Relaxed crystal structures

Na2LiNi3O6 (P-1), relaxed in r2SCAN+U:
{"group": "P-1", "cell": {"a": 2.988, "b": 6.116, "c": 6.637, "alpha": 72.23, "beta": 77.99, "gamma": 86.25}, "sites": [["Na", "2i", 0.3335, 0.6688, 0.3314], ["Li", "1a", 0, 0, 0], ["Ni", "1c", 0, 0.5, 0], ["Ni", "2i", 0.3308, 0.1635, 0.3322], ["O", "2i", 0.1266, 0.6069, 0.6965], ["O", "2i", 0.2045, 0.0607, 0.6435], ["O", "2i", 0.4534, 0.2598, 0.0262]]}

La2Ni2O5 (Imm2), relaxed in r2SCAN+U:
{"group": "Imm2", "cell": {"a": 5.594, "b": 7.758, "c": 5.611}, "sites": [["La", "2a", 0, 0, 0.5], ["La", "2b", 0, 0.5, 0.4489], ["Ni", "4d", 0, 0.2321, -0.0212], ["O", "2a", 0, 0, 0.0862], ["O", "8e", 0.2465, 0.3053, 0.2205]]}

RbNiO2 (Ima2), relaxed in r2SCAN+U:
{"group": "Ima2", "cell": {"a": 5.756, "b": 8.086, "c": 5.573}, "sites": [["Rb", "4b", 0.25, 0.6342, -0.015], ["Ni", "4b", 0.25, 0.1272, -0.0086], ["O", "4a", 0, 0, 0.0707], ["O", "4b", 0.25, 0.3175, 0.1714]]}

LaYNiO4 (Cmc21), relaxed in r2SCAN+U:
{"group": "Cmc2_1", "cell": {"a": 5.373, "b": 12.032, "c": 5.627}, "sites": [["La", "4a", 0, 0.1115, 0.018], ["Y", "4a", 0, 0.3875, -0.0108], ["Ni", "4a", 0, 0.7524, 0.0015], ["O", "8b", 0.2566, 0.7734, 0.2454], ["O", "4a", 0, 0.9242, -0.0549], ["O", "4a", 0, 0.5607, 0.1052]]}

LiNiFeO3 (C2), relaxed in r2SCAN+U:
{"group": "C2", "cell": {"a": 5.105, "b": 8.771, "c": 5.106, "beta": 109.94}, "sites": [["Li", "2a", 0, 0, 0], ["Ni", "2a", 0, 0.3297, 0], ["Fe", "2a", 0, 0.6729, 0], ["Fe", "2b", 0, 0.4972, 0.5], ["Li", "2b", 0, 0.8349, 0.5], ["Ni", "2b", 0, 0.1623, 0.5], ["O", "4c", 0.731, 0.0041, 0.253], ["O", "4c", 0.7563, 0.3294, 0.2484], ["O", "4c", 0.7586, 0.6617, 0.2476]]}
